Relaxed structures from a DFT study of gaseous GeCl2(OH)2; name: dichlorodihydroxygermane

They can include metastable forms and fragments. An ion may have rearranged or come apart. Learned potentials proposed many of the starting structures.

The neutral form of GeCl2(OH)2 (2 Cl, 1 Ge, 2 H and 2 O atoms, singlet), relaxed in ωB97X-D3(BJ):
7
pbc="F F F"
Ge 0.077 0.084 0.058
Cl -0.495 1.95 0.9
Cl 2.171 -0.134 0.349
O -0.832 -1.192 0.821
H -1.103 -0.975 1.718
O -0.276 -0.011 -1.647
H 0.457 0.278 -2.198

The cation of GeCl2(OH)2 (2 Cl, 1 Ge, 2 H and 2 O atoms, charge +1, doublet), relaxed in ωB97X-D3(BJ):
7
pbc="F F F"
Ge -0.048 -0.051 -0.035
Cl 0.063 1.974 0.804
Cl 2.018 0.18 0.67
O -1.015 -1.175 0.8
H -0.969 -1.19 1.766
O -0.274 -0.168 -1.717
H 0.226 0.43 -2.288

The anion of GeCl2(OH)2 (2 Cl, 1 Ge, 2 H and 2 O atoms, charge -1, doublet), relaxed in ωB97X-D3(BJ):
7
pbc="F F F"
Ge 0.355 -0.527 0.045
Cl -0.395 0.079 -2.256
Cl 1.296 -1.527 1.88
O -1.344 -0.496 0.655
H -1.884 -0.237 -0.099
O 1.087 1.106 0.288
H 0.885 1.601 -0.513
